Relaxed structures: Fr5AuBr4

Films of Fr5AuBr4 with (100) faces were cut to different thicknesses. Each has the bulk's composition, and bare surfaces. Indices refer to the conventional cell of the ordered crystal (I4/mmm). The in-plane lattice was held at the bulk's, and all atoms relaxed.

Fr5AuBr4 (I4/mmm), relaxed in PBEsol:
{"group": "I4/mmm", "cell": {"a": 5.168, "c": 36.526}, "sites": [["Au", "2b", 0, 0, 0.5], ["Br", "4e", 0, 0, 0.0996], ["Br", "4e", 0, 0, 0.3005], ["Fr", "2a", 0, 0, 0], ["Fr", "4e", 0, 0, 0.1999], ["Fr", "4e", 0, 0, 0.4011]]}

Fr5AuBr4 (I4/mmm), relaxed in r2SCAN:
{"group": "I4/mmm", "cell": {"a": 5.27, "c": 37.254}, "sites": [["Au", "2b", 0, 0, 0.5], ["Br", "4e", 0, 0, 0.0997], ["Br", "4e", 0, 0, 0.3003], ["Fr", "2a", 0, 0, 0], ["Fr", "4e", 0, 0, 0.2], ["Fr", "4e", 0, 0, 0.4006]]}

The (100) surface of Fr5AuBr4 (I4/mmm), 5.2 Å film, relaxed in HSE06:
20
Lattice="5.3078 0 0 0 37.5324 0 0 0 15.5841" pbc="T T F"
Au 2.654 0 6.556
Fr 2.654 3.798 6.626
Fr 2.654 11.252 6.581
Fr 2.654 26.28 6.581
Fr 2.654 33.735 6.626
Br 2.654 7.518 6.685
Br 2.654 15.003 6.651
Fr 2.654 18.766 6.671
Br 2.654 22.53 6.651
Br 2.654 30.014 6.685
Fr 0 0 8.913
Br 0 3.763 8.933
Br 0 11.248 8.899
Br 0 26.284 8.899
Br 0 33.769 8.933
Fr 0 7.514 9.003
Fr 0 14.969 8.958
Au 0 18.766 9.029
Fr 0 22.564 8.958
Fr 0 30.019 9.003

The (100) surface of Fr5AuBr4 (I4/mmm), 5.2 Å film, relaxed in PBEsol:
20
Lattice="5.1681 0 0 0 36.5269 0 0 0 15.5841" pbc="T T F"
Fr 2.584 3.64 6.628
Fr 2.584 10.954 6.592
Fr 2.584 25.573 6.592
Fr 2.584 32.887 6.628
Au 2.584 0 6.671
Br 2.584 7.293 6.681
Br 2.584 14.609 6.658
Fr 2.584 18.263 6.661
Br 2.584 21.918 6.658
Br 2.584 29.234 6.681
Fr 0 0 8.923
Br 0 3.654 8.926
Br 0 10.97 8.903
Au 0 18.263 8.913
Br 0 25.557 8.903
Br 0 32.873 8.926
Fr 0 7.31 8.992
Fr 0 14.624 8.956
Fr 0 21.903 8.956
Fr 0 29.217 8.992

The (100) surface of Fr5AuBr4 (I4/mmm), 5.2 Å film, relaxed in r2SCAN:
20
Lattice="5.2696 0 0 0 37.2499 0 0 0 15.5841" pbc="T T F"
Au 2.635 0 6.643
Fr 2.635 3.726 6.584
Fr 2.635 11.172 6.559
Br 2.635 14.898 6.649
Fr 2.635 18.625 6.608
Br 2.635 22.352 6.649
Fr 2.635 26.078 6.559
Fr 2.635 33.524 6.584
Br 2.635 7.446 6.664
Br 2.635 29.804 6.664
Br 0 3.727 8.935
Br 0 11.179 8.92
Au 0 18.625 8.941
Br 0 26.071 8.92
Br 0 33.523 8.935
Fr 0 0 8.976
Fr 0 7.453 9.025
Fr 0 14.899 9
Fr 0 22.351 9
Fr 0 29.797 9.025

The (100) surface of Fr5AuBr4 (I4/mmm), 7.8 Å film, relaxed in HSE06:
30
Lattice="5.3078 0 0 0 37.5324 0 0 0 18.1682" pbc="T T F"
Au 2.654 0 6.473
Br 2.654 7.548 6.536
Fr 2.654 11.287 6.549
Br 2.654 15.028 6.532
Fr 2.654 18.766 6.521
Br 2.654 22.504 6.532
Fr 2.654 26.245 6.549
Br 2.654 29.985 6.536
Fr 2.654 3.818 6.556
Fr 2.654 33.714 6.556
Fr 0.001 0 9.084
Br 0.001 3.78 9.084
Fr 0.001 7.542 9.084
Br 0.001 11.287 9.084
Fr 0.001 15.038 9.084
Au 0.001 18.766 9.084
Fr 0.001 22.495 9.084
Br 0.001 26.245 9.084
Fr 0.001 29.991 9.084
Br 0.001 33.752 9.084
Fr 2.654 3.818 11.612
Br 2.654 7.548 11.632
Fr 2.654 11.287 11.619
Br 2.654 15.028 11.637
Fr 2.654 18.766 11.647
Br 2.654 22.504 11.637
Fr 2.654 26.245 11.619
Br 2.654 29.985 11.632
Fr 2.654 33.714 11.612
Au 2.654 0 11.695

The (100) surface of Fr5AuBr4 (I4/mmm), 7.8 Å film, relaxed in PBEsol:
30
Lattice="5.1681 0 0 0 36.5269 0 0 0 18.1682" pbc="T T F"
Au 2.585 0 6.64
Fr 2.585 3.651 6.601
Br 2.585 7.308 6.571
Fr 2.585 10.968 6.589
Br 2.585 14.621 6.576
Fr 2.585 18.263 6.623
Br 2.585 21.905 6.576
Fr 2.585 25.559 6.589
Br 2.585 29.219 6.571
Fr 2.585 32.876 6.601
Fr 0.001 0 9.084
Br 0.001 3.656 9.084
Fr 0.001 7.317 9.084
Br 0.001 10.989 9.084
Fr 0.001 14.662 9.084
Au 0.001 18.263 9.084
Fr 0.001 21.865 9.084
Br 0.001 25.538 9.084
Fr 0.001 29.209 9.084
Br 0.001 32.871 9.084
Au 2.585 0 11.528
Fr 2.585 18.263 11.545
Fr 2.585 3.651 11.567
Br 2.585 7.308 11.597
Fr 2.585 10.968 11.579
Br 2.585 14.621 11.593
Br 2.585 21.905 11.593
Fr 2.585 25.559 11.579
Br 2.585 29.219 11.597
Fr 2.585 32.876 11.567

The (100) surface of Fr5AuBr4 (I4/mmm), 7.8 Å film, relaxed in r2SCAN:
30
Lattice="5.2696 0 0 0 37.2499 0 0 0 18.1682" pbc="T T F"
Fr 2.635 3.725 6.544
Br 2.635 7.453 6.527
Fr 2.635 11.185 6.536
Br 2.635 14.912 6.53
Br 2.635 22.338 6.53
Fr 2.635 26.065 6.536
Br 2.635 29.797 6.527
Fr 2.635 33.525 6.544
Au 2.635 0 6.566
Fr 2.635 18.625 6.553
Fr 0.001 0 9.084
Br 0.001 3.725 9.084
Fr 0.001 7.461 9.084
Br 0.001 11.2 9.084
Fr 0.001 14.942 9.084
Au 0.001 18.625 9.084
Fr 0.001 22.308 9.084
Br 0.001 26.049 9.084
Fr 0.001 29.789 9.084
Br 0.001 33.524 9.084
Au 2.635 0 11.602
Fr 2.635 3.725 11.624
Br 2.635 7.453 11.642
Fr 2.635 11.185 11.632
Br 2.635 14.912 11.639
Fr 2.635 18.625 11.615
Br 2.635 22.338 11.639
Fr 2.635 26.065 11.632
Br 2.635 29.797 11.642
Fr 2.635 33.525 11.624

The (100) surface of Fr5AuBr4 (I4/mmm), 10.3 Å film, relaxed in HSE06:
40
Lattice="5.3078 0 0 0 37.5324 0 0 0 20.7523" pbc="T T F"
Au 2.655 0 6.425
Fr 2.655 3.83 6.504
Br 2.655 7.544 6.545
Fr 2.655 11.285 6.511
Fr 2.655 18.766 6.544
Fr 2.655 26.247 6.511
Br 2.655 29.988 6.545
Fr 2.655 33.703 6.504
Br 2.655 15.018 6.555
Br 2.655 22.514 6.555
Fr 0.001 0 8.915
Br 0.001 3.769 8.936
Br 0.001 33.764 8.936
Fr 0.001 7.523 9.006
Br 0.001 11.268 8.952
Fr 0.001 15.016 9.011
Au 0.001 18.766 9.012
Fr 0.001 22.517 9.011
Br 0.001 26.264 8.952
Fr 0.001 30.009 9.006
Au 2.655 0 11.74
Fr 2.655 3.75 11.741
Fr 2.655 11.243 11.747
Fr 2.655 26.289 11.747
Fr 2.655 33.782 11.741
Br 2.655 7.498 11.8
Br 2.655 14.997 11.816
Fr 2.655 18.766 11.838
Br 2.655 22.535 11.816
Br 2.655 30.034 11.8
Fr 0.001 0 14.208
Br 0.001 3.748 14.198
Fr 0.001 7.481 14.242
Br 0.001 11.222 14.208
Fr 0.001 14.937 14.249
Fr 0.001 22.596 14.249
Br 0.001 26.31 14.208
Fr 0.001 30.051 14.242
Br 0.001 33.784 14.198
Au 0.001 18.766 14.327

The (100) surface of Fr5AuBr4 (I4/mmm), 10.3 Å film, relaxed in PBEsol:
40
Lattice="5.1681 0 0 0 36.5269 0 0 0 20.7523" pbc="T T F"
Fr 2.585 3.65 6.588
Br 2.585 7.299 6.617
Fr 2.585 10.967 6.561
Br 2.585 14.618 6.622
Br 2.585 21.909 6.622
Fr 2.585 25.56 6.561
Br 2.585 29.227 6.617
Fr 2.585 32.877 6.588
Au 2.585 0 6.704
Fr 2.585 18.263 6.67
Br 0.001 3.651 8.988
Br 0.001 10.979 8.975
Au 0.001 18.263 9.043
Br 0.001 25.548 8.975
Br 0.001 32.876 8.988
Fr 0.001 0 9.061
Fr 0.001 7.311 9.058
Fr 0.001 14.653 9.051
Fr 0.001 21.874 9.051
Fr 0.001 29.216 9.058
Au 2.585 0 11.709
Fr 2.585 3.611 11.701
Fr 2.585 10.953 11.695
Fr 2.585 18.263 11.691
Fr 2.585 25.574 11.695
Fr 2.585 32.916 11.701
Br 2.585 7.284 11.777
Br 2.585 14.612 11.764
Br 2.585 21.914 11.764
Br 2.585 29.242 11.777
Au 0.001 18.263 14.048
Fr 0.001 0 14.083
Br 0.001 3.646 14.13
Br 0.001 10.964 14.136
Br 0.001 25.563 14.136
Br 0.001 32.881 14.13
Fr 0.001 7.297 14.192
Fr 0.001 14.613 14.164
Fr 0.001 21.914 14.164
Fr 0.001 29.23 14.192

The (100) surface of Fr5AuBr4 (I4/mmm), 10.3 Å film, relaxed in r2SCAN:
40
Lattice="5.2696 0 0 0 37.2499 0 0 0 20.7523" pbc="T T F"
Fr 2.635 3.74 6.501
Fr 2.635 11.187 6.48
Fr 2.635 26.063 6.48
Fr 2.635 33.51 6.501
Au 2.635 0 6.594
Br 2.635 7.456 6.554
Br 2.635 14.907 6.556
Fr 2.635 18.625 6.556
Br 2.635 22.343 6.556
Br 2.635 29.794 6.554
Fr 0.001 0 9.033
Br 0.001 3.726 8.96
Fr 0.001 7.458 9.046
Br 0.001 11.19 8.95
Fr 0.001 14.928 9.039
Au 0.001 18.625 9.014
Fr 0.001 22.322 9.039
Br 0.001 26.06 8.95
Fr 0.001 29.792 9.046
Br 0.001 33.524 8.96
Au 2.635 0 11.739
Fr 2.635 3.697 11.713
Fr 2.635 11.167 11.707
Fr 2.635 18.625 11.719
Fr 2.635 26.083 11.707
Fr 2.635 33.553 11.713
Br 2.635 7.435 11.802
Br 2.635 14.899 11.792
Br 2.635 22.351 11.792
Br 2.635 29.815 11.802
Fr 0.001 0 14.197
Br 0.001 3.718 14.196
Br 0.001 11.169 14.198
Au 0.001 18.625 14.158
Br 0.001 26.081 14.198
Br 0.001 33.532 14.196
Fr 0.001 7.438 14.272
Fr 0.001 14.885 14.251
Fr 0.001 22.365 14.251
Fr 0.001 29.811 14.272
